Sr4N2FBr (R-3m)

This crystal was built from Ba4N2FBr (R-3m; itself a constructed crystal) by replacing Ba by Sr.

How was it computed?
The geometry is from HSE06 (VASP, 520 eV cutoff) under symmetry constraints. Single-point runs followed with TASK (VASP). Values from r2SCAN (VASP) and the machine-learned potential PET-MAD-S 1.6 follow a separate relaxation.

Computing times, on virtual CPUs of a shared Intel Xeon server
Method | k-points | One run
HSE06 (VASP) | 4×4×4 | 11 min on 16 CPUs
r2SCAN (VASP) | 8×8×8 | 5.6 min on 8 CPUs
TASK (VASP) | 8×8×8 | 7.4 min on 4 CPUs
PET-MAD-S 1.6 | n/a | under 1 s on 1 CPU
One run is the wall time to compute the 8-atom cell from scratch, at fixed geometry with those k-points, plus any analysis of its bands, orbitals and charges, which differs between methods. Semilocal runs correct the energies, forces and stresses of HSE06 (VASP) for a coarse k-mesh, and a single run's time leaves them out.

The formation energy's elemental references include the Br2 molecule. TASK is a meta-GGA for band gaps, whose exchange depends strongly on the kinetic energy density, with LDA correlation. The HSE06 k-mesh is coarse, which can put its gap about 0.05 eV off.

Where are the atoms?
The crystal is trigonal (R-3m). Its primitive cell in extended XYZ format, in Å:
8
Lattice="-1.9266 3.3371 0 -3.8533 0 0 1.9267 1.1123 13.5258" pbc="T T T"
N -1.927 3.337 9.811
N -1.927 1.112 3.715
F 0 2.225 6.763
Br 0 0 0
Sr -1.927 3.337 5.06
Sr -1.927 1.112 8.466
Sr -3.853 2.225 2.371
Sr 0 2.225 11.155

What is known of its stability?
At 0 K, PET-MAD-S 1.6 finds no imaginary vibration in a supercell of 32 atoms.

What does the calculation predict?
Property | Method and value
Band gap (eV) | HSE06 gives 2.67, r2SCAN gives 2.05, TASK gives 3.19
Formation energy (eV/atom) | HSE06 gives −1.639, r2SCAN gives −1.838, PET-MAD-S 1.6 gives −1.843
Volume per atom (Å³) | HSE06 gives 21.74, r2SCAN gives 21.66, PET-MAD-S 1.6 gives 21.76
Bulk modulus (GPa) | PET-MAD-S 1.6 gives 50
Harmonic-mean electron mass (m_e) | r2SCAN gives 0.368

In HSE06 the gap is indirect; the valence edge is mainly N p.